Relaxed structures from a DFT study of interstitial H near the interface of amorphous Al2O3 on amorphous InGa3Zn2O8

They can include metastable forms and reference structures, such as a clean host or a free molecule. Learned potentials proposed many of the starting structures, and made any amorphous part.

A periodic cell (Al104Ga60HIn20O316Zn40, net moment 1 μB), relaxed in HSE06:
541
Lattice="11 11 0 -11 11 0 0 0 25.3497" pbc="T T T"
Ga -2.631 3.939 0.217
O -3.14 9.363 0.219
O 7.861 9.359 0.223
Ga -2.635 14.937 0.22
O 0.271 9.901 0.273
O 0.274 20.896 0.272
In 2.527 3.896 0.397
In 2.527 14.898 0.398
O -5.391 7.192 0.704
O 5.609 7.189 0.71
Zn -3.482 11.303 0.695
Zn 7.53 11.303 0.697
Zn -7.415 11.685 0.67
Zn 3.581 11.685 0.667
Ga -1.424 9.085 0.922
Ga -5.463 16.239 0.946
Ga 5.539 16.241 0.943
Ga -1.422 20.081 0.924
Ga 3.432 7.331 0.98
Ga 3.438 18.333 0.98
O -2.059 5.493 1.143
O 3.68 5.464 1.116
O -2.062 16.492 1.147
O 3.682 16.465 1.116
In -0.03 6.19 1.231
O 1.505 7.716 1.173
O -5.221 14.185 1.195
O 5.783 14.186 1.194
In -0.031 17.189 1.234
O 1.509 18.712 1.174
O -2.022 2.861 1.594
O -2.022 13.861 1.596
O 0.334 0.993 1.728
Zn -0.072 2.881 1.65
O -7.725 10.127 1.746
O 3.272 10.129 1.745
O 0.333 11.994 1.73
O -8.037 13.308 1.672
O 2.961 13.308 1.67
Zn -0.072 13.882 1.653
Zn -9.567 9.691 1.883
Zn 1.43 9.692 1.884
O -2.03 10.54 2.141
O 8.975 10.539 2.141
O -4.727 11.357 2.196
O 6.279 11.356 2.192
O 0.728 4.486 2.343
O -1.131 7.8 2.323
O 0.73 15.487 2.344
O -1.129 18.798 2.328
Ga -4.96 13.103 2.615
Ga 6.042 13.101 2.611
O -7.074 7.82 2.748
O 3.921 7.82 2.747
O -5.018 5.519 2.78
Zn -2.702 6.419 2.764
O -5.02 16.516 2.783
Zn -2.703 17.415 2.771
O -3.76 8.006 3.102
O 7.24 8.003 3.103
Ga -0.721 11.389 3.127
Ga 10.284 11.387 3.127
Zn -2.321 3.678 3.271
Ga -5.394 7.294 3.317
Ga 5.604 7.294 3.311
Zn -2.318 14.675 3.277
Ga -7.157 9.889 3.456
Ga 3.84 9.889 3.455
In -3.72 10.012 3.473
In 7.281 10.009 3.471
Ga -8.18 13.027 3.457
Ga 2.82 13.027 3.454
O 0.365 9.845 3.587
O 0.37 20.844 3.59
O 0.942 6.739 3.892
O -6.353 13.549 3.859
O -3.723 13.451 3.937
O 4.649 13.549 3.854
O 7.277 13.451 3.936
Zn -6.233 15.585 3.908
Zn 4.768 15.585 3.903
O 0.943 17.739 3.896
Ga -0.299 8.088 3.959
Ga -0.296 19.088 3.962
Ga 1.252 4.829 4.076
O -8.138 11.367 4.14
O 2.86 11.368 4.139
Ga 1.253 15.829 4.077
O -0.999 1.832 4.283
O -2.314 5.244 4.301
Zn 2.797 7.144 4.292
O -1.002 12.835 4.284
O -2.314 16.24 4.308
Zn 2.799 18.143 4.29
O -5.589 9.757 4.388
O 5.41 9.758 4.383
O 1.754 2.964 4.576
O 1.754 13.965 4.573
O 3.094 5.217 4.665
O 3.095 16.217 4.662
O -8.051 8.924 5.011
O 2.946 8.926 5.01
O -2.391 10.676 4.956
O 8.611 10.673 4.954
O -5.874 7.218 5.144
O 5.123 7.22 5.139
Zn -9.408 10.344 5.117
Zn 1.587 10.345 5.113
Ga -2.703 12.52 5.211
Ga 8.3 12.519 5.206
O -0.98 8.028 5.632
Ga -5.533 13.462 5.566
Ga 5.474 13.462 5.558
O -5.102 15.265 5.623
O 5.898 15.268 5.618
O -0.97 19.032 5.639
O 0.515 4.704 5.819
O 0.517 15.704 5.821
Zn -0.303 2.912 5.863
Zn -0.305 13.913 5.865
Ga -6.398 8.849 5.962
Ga 4.601 8.85 5.957
O -4.37 12.162 6.112
O 6.636 12.165 6.115
In -3.2 4.981 6.2
In -3.197 15.976 6.211
Zn 4.802 5.868 6.416
Zn 4.796 16.867 6.42
O -2.253 2.859 6.492
In 2.431 3.874 6.518
O -2.252 13.853 6.503
In 2.433 14.869 6.514
Zn -0.262 6.344 6.584
Zn -0.255 17.344 6.592
In -1.891 9.58 6.708
In 9.111 9.579 6.708
O 0.572 10.302 6.699
O -6.963 13.451 6.744
O 4.043 13.453 6.735
O 0.592 21.305 6.713
O -6.472 10.44 6.986
O 4.534 10.439 6.979
O -3.912 9.182 7.236
O 7.094 9.182 7.236
Ga -4.703 10.823 7.373
Ga 6.3 10.822 7.373
O 0.954 2.486 7.454
O -1.824 5.725 7.464
O 1.317 7.071 7.479
O 0.956 13.481 7.451
O -1.817 16.724 7.47
O 1.313 18.076 7.499
O 3.62 5.097 7.735
O -4.699 6.011 7.659
O 3.611 16.096 7.735
O -4.694 17.018 7.654
O -6.784 8.045 7.774
O 4.218 8.048 7.772
Ga 0.849 8.761 7.785
Zn -9.5 11.619 7.778
Zn 1.492 11.605 7.772
Ga 0.857 19.769 7.804
O -2.136 11.263 8.097
O 8.868 11.269 8.085
Ga 4.439 12.928 8.444
O -0.893 8.848 8.475
Ga -6.561 12.927 8.453
In -2.955 13.217 8.496
In 8.038 13.217 8.476
O -0.889 19.875 8.493
Zn 2.87 6.71 8.693
Ga -7.139 9.78 8.66
Ga 3.861 9.784 8.655
O -4.879 12.168 8.697
O 6.121 12.169 8.695
Zn 2.863 17.699 8.713
In -4.83 7.826 8.776
In 6.177 7.83 8.776
O -8.954 9.517 8.941
O 2.038 9.531 8.905
O -7.852 11.739 8.893
O 3.151 11.737 8.876
Ga -5.55 15.841 8.945
Ga 5.445 15.836 8.951
O -3.883 3.988 9.071
O -3.877 14.995 9.056
Ga 0.366 2.749 9.227
Zn -2.227 5.127 9.232
Ga 0.372 13.749 9.221
Zn -2.217 16.133 9.243
O -1.359 3.215 9.527
O -1.346 14.226 9.545
O -5.529 9.699 9.63
O 5.475 9.704 9.621
O 4.481 14.304 9.65
O 0.265 0.881 9.707
O 0.262 11.882 9.705
O -6.512 14.307 9.656
O 1.604 3.973 9.839
Ga 9.605 10.94 9.786
Ga -1.401 10.953 9.804
Ga -1.515 7.92 9.924
O 1.6 14.961 9.863
Ga -1.5 18.921 9.936
O -6.146 6.299 9.97
O 4.865 6.306 9.966
O -3.232 7.323 9.978
O -3.218 18.325 9.973
O -0.955 6.242 10.37
Zn -9.063 11.054 10.38
Zn 1.938 11.054 10.362
O -0.938 17.244 10.379
O 2.092 6.938 10.623
Zn -4.694 11.239 10.56
Zn 6.292 11.244 10.562
O -2.777 12.026 10.57
O 8.22 12.002 10.567
O 2.101 17.911 10.653
Ga 3.079 3.378 10.828
Ga 3.08 14.353 10.835
O -1.21 9.482 10.995
O -1.2 20.486 11.004
In 0.731 5.43 11.169
In 0.721 16.401 11.215
O 2.989 9.803 11.337
O -8.023 9.811 11.377
O 2.452 12.75 11.516
O -8.569 12.783 11.528
In -1.866 2.585 11.67
Zn -3.152 6.31 11.748
In -1.832 13.604 11.692
Zn -3.145 17.32 11.748
Ga 4.459 6.376 11.771
Ga 4.444 17.36 11.775
Ga 2.204 8.289 11.905
Ga 2.205 19.277 11.916
O -0.03 3.547 11.992
O 3.558 4.697 12.038
O -5.645 11.996 12.079
O 5.335 12.017 12.076
O -0.008 14.549 12.082
O -2.791 15.459 12.143
O 3.574 15.66 12.052
O -2.79 4.449 12.161
O -4.915 6.898 12.424
O 6.093 6.92 12.415
Zn 3.688 11.152 12.534
Zn -7.288 11.132 12.57
O -0.688 1.102 12.846
Ga 1.092 1.561 12.841
O -0.693 12.062 12.819
Ga 1.083 12.539 12.8
Ga -1.138 9.103 12.852
Ga -1.133 20.106 12.859
O 3.506 7.472 12.977
O -2.492 7.843 12.967
O 0.637 8.322 12.999
O 3.51 18.466 12.992
O -2.487 18.849 12.97
O 0.639 19.333 13.013
O 0.622 5.647 13.285
H -7.32 13.354 13.276
O 0.662 16.654 13.314
Ga 6.201 12.849 13.427
Ga -4.801 12.873 13.423
O -9.004 11.094 13.545
O 1.984 11.058 13.515
Ga -4.25 8.232 13.553
Ga 6.758 8.244 13.554
O -2.952 13.103 13.618
O 8.043 13.105 13.627
Al 0.062 4.057 13.707
O -4.973 14.684 13.692
O 6.005 14.658 13.699
Al -3.17 4.084 13.847
O -4.427 10.022 13.8
O 6.585 10.036 13.8
Zn -6.877 15.093 13.768
Al -3.148 15.096 13.834
Zn 4.131 15.133 13.786
Al 0.162 15.064 13.853
O 1.386 13.795 14.046
O 1.3 2.867 14.088
Al 0.718 7.055 14.281
Al 0.722 18.069 14.297
O -1.272 10.023 14.44
O 9.729 10.031 14.443
O -1.447 4.03 14.611
Ga -1.541 11.944 14.579
Ga 9.462 11.95 14.597
O -1.451 15.02 14.603
O -3.484 5.602 14.807
Al -7.235 7.504 14.836
Al 3.764 7.489 14.817
O -3.474 16.611 14.798
O 4.23 5.688 14.999
O 4.223 16.707 15.03
O -5.207 7.61 15.108
O 5.789 7.606 15.095
O -7.593 9.311 15.1
O 3.399 9.292 15.09
Al 2.042 10.473 15.149
O -5.455 12.363 15.133
O 5.541 12.357 15.135
Al -8.955 10.485 15.174
O 2.116 6.782 15.26
O -0.647 7.282 15.336
Al -4.5 10.839 15.327
Al 6.506 10.84 15.335
O 2.117 17.815 15.284
O -0.648 18.291 15.347
O 3.332 14.433 15.524
O 3.313 3.436 15.553
Al -5.103 5.792 15.64
Al -5.098 16.78 15.616
Al -2.208 6.495 15.747
Al -2.209 17.501 15.749
Al 1.518 13.515 15.821
O -0.432 1.911 15.899
Al 1.482 2.525 15.864
Al 2.58 5.131 15.894
Al -1.012 8.997 15.942
O -2.908 11.376 15.914
O 8.097 11.377 15.923
O -0.424 12.909 15.877
O 0.86 15.298 15.878
Al 2.562 16.135 15.866
O 0.716 9.655 16.038
O 2.338 11.955 16.049
Al -1.021 20.005 15.95
O 0.71 20.664 16.046
O 0.881 4.288 16.123
O -2.694 8.221 16.1
O -8.674 11.974 16.059
O -2.704 19.225 16.095
Al -6.172 13.697 16.184
Al 4.837 13.702 16.18
Al -1.114 3.577 16.405
Al -1.133 14.566 16.384
O -5.221 9.801 16.531
O 5.777 9.798 16.525
O -5.134 15.123 16.485
O 5.865 15.131 16.496
Al -4.363 8.217 16.749
Al 6.623 8.207 16.743
Al -6.887 9.359 16.747
Al 4.111 9.354 16.728
O -1.946 5.186 16.941
O -1.945 16.184 16.938
O -2.832 2.878 16.959
O -6.9 7.646 17.013
O 4.114 7.644 17.007
O -2.829 13.875 16.965
O -4.246 6.378 17.182
O -4.247 17.369 17.171
Al -3.609 4.424 17.369
Al -3.614 15.423 17.363
Al -2.943 12.212 17.479
Al 8.061 12.22 17.486
O 2.71 5.322 17.633
O -8.052 10.204 17.636
O 2.963 10.197 17.638
O 2.654 16.305 17.61
O -6.599 12.941 17.675
O 4.402 12.947 17.671
O 1.632 2.538 17.819
Al 1.212 9.627 17.769
O 1.641 13.574 17.767
Al 1.2 20.629 17.779
Al -8.23 12.031 17.93
Al 2.777 12.027 17.913
O -0.715 9.125 18.106
Al 2.935 17.977 18.148
O -0.727 20.123 18.107
O -0.604 3.47 18.227
Al 1.259 4.355 18.241
Al 2.958 6.99 18.161
O 1.494 7.965 18.236
O -0.575 14.48 18.194
O 1.481 18.964 18.237
O -4.365 11.617 18.339
O 6.632 11.619 18.333
Al 1.278 15.341 18.34
O -4.069 8.536 18.476
O 6.926 8.53 18.468
O -1.533 11.825 18.474
O 9.458 11.826 18.494
Al 0.028 12.812 18.525
Al 0.021 1.815 18.565
O 0.207 5.748 18.579
O -10.021 11.205 18.605
O 0.998 11.221 18.575
O 0.214 16.739 18.596
Al -3.656 6.835 18.94
Al -3.661 17.832 18.933
Al -1.437 5.07 18.961
Al -0.154 7.445 18.956
Al -1.443 16.068 18.951
Al -0.161 18.443 18.957
O -3.399 4.79 19.089
O -1.913 6.875 19.09
O -3.4 15.786 19.083
O -1.915 17.871 19.078
Al -5.765 12.549 19.219
Al 5.233 12.553 19.216
Al -1.439 10.26 19.337
Al 9.557 10.258 19.346
Al -4.527 10.061 19.401
Al 6.473 10.063 19.386
O -6.193 9.362 19.638
O 4.818 9.36 19.65
O -7.502 11.93 19.673
O 3.496 11.933 19.668
O 3.56 6.818 19.789
O 3.552 17.799 19.771
O 1.954 4.266 20.039
O -4.948 6.444 20.097
O 6.054 6.441 20.095
O -4.942 13.911 20.134
O 6.055 13.915 20.134
O 1.975 15.252 20.067
O -2.931 10.092 20.218
O 8.059 10.076 20.218
O 0.576 12.906 20.239
O 0.561 1.892 20.277
Al -9.927 11.148 20.49
Al 1.087 11.16 20.469
Al -4.769 15.701 20.526
Al 6.237 15.703 20.525
Al -6.002 7.839 20.624
Al 5.002 7.838 20.638
O -8.81 9.74 20.596
O 2.194 9.747 20.587
O -5.182 11.464 20.629
O 5.817 11.468 20.625
O -1.127 4.712 20.683
O 0.282 7.503 20.675
Al -7.135 10.465 20.676
Al 3.87 10.467 20.676
O -1.13 15.708 20.676
O 0.273 18.5 20.676
Al 3.022 5.493 20.797
O -0.459 10.336 20.765
Al 3.033 16.499 20.817
O -0.473 21.323 20.782
Al 1.4 3.058 21.222
Al 1.398 14.039 21.242
O 4.45 4.597 21.379
O 4.457 15.601 21.389
Al 0.141 5.832 21.53
Al 1.822 8.152 21.527
Al -4.333 12.821 21.482
Al 6.665 12.823 21.481
Al 0.131 16.832 21.528
Al 1.814 19.149 21.531
O -4.656 8.616 21.576
O 6.344 8.594 21.604
O 1.899 6.258 21.917
O -7.317 8.204 21.875
O 3.684 8.223 21.883
Al -3.293 9.585 21.88
Al 7.702 9.576 21.884
O 1.889 17.253 21.919
O -3.727 4.882 22.033
O -2.66 13.353 21.977
O 8.339 13.351 21.977
O -3.731 15.88 22.033
Al -2.041 4.222 22.145
Al -2.044 15.221 22.145
O -8.235 13.449 22.241
O -9.904 11.383 22.285
O 1.1 11.411 22.264
O 2.772 13.453 22.251
O 0.515 3.998 22.389
O 0.501 14.987 22.39
O -6.998 10.937 22.478
O 4.006 10.941 22.478
Al -0.279 10.184 22.581
Al -6.785 14.384 22.648
Al -0.287 21.171 22.595
O -1.809 9.066 22.709
Al 4.222 14.386 22.654
O -1.817 20.057 22.719
O -1.12 6.043 22.768
O -3.8 11.106 22.845
O 7.198 11.101 22.846
O -5.295 13.45 22.841
O 5.709 13.452 22.843
O -1.13 17.037 22.766
O 0.905 8.835 23.032
Al -8.434 11.827 23.037
Al 2.57 11.826 23.036
O 0.898 19.816 23.036
Al -4.346 5.775 23.439
O -5.912 6.408 23.422
O 5.082 6.406 23.423
Al -4.352 16.773 23.439
Al -1.668 7.483 23.537
Al -6.709 7.924 23.476
Al 4.291 7.925 23.48
Al -5.534 10.817 23.509
Al 5.466 10.814 23.514
Al -2.473 12.365 23.462
Al 8.524 12.36 23.46
Al -1.674 18.475 23.545
O -1.675 3.782 23.938
O -0.969 11.483 23.864
O 10.024 11.477 23.872
O -1.679 14.778 23.941
O -3.34 7.121 24.021
O -3.344 18.113 24.031
Al 0.091 3.976 24.058
O -5.535 9.154 24.126
O 5.462 9.154 24.139
Al 0.086 14.973 24.062
O -6.895 14.479 24.408
O 4.11 14.485 24.413
O 2.961 8.031 24.634
O 2.963 19.031 24.633
O -8.848 11.563 24.692
O 2.148 11.557 24.687
O -4.304 4.595 24.827
Al 1.126 8.398 24.774
Al -5.237 13.592 24.763
Al 5.765 13.59 24.765
O -4.309 15.59 24.827
Al 1.126 19.39 24.778
O -5.825 11.861 24.9
O 5.171 11.863 24.9
O -3.419 12.909 24.864
O 7.581 12.908 24.863
O 0.969 5.153 25.012
O -0.661 7.712 24.983
Al -4.35 8.195 25.046
O 0.967 16.153 25.01
O -0.662 18.705 24.988
O 0.56 2.6 25.061
Al 6.649 8.193 25.052
O 0.561 13.599 25.064
Al 0.439 0.756 25.212
Al 0.438 11.756 25.214
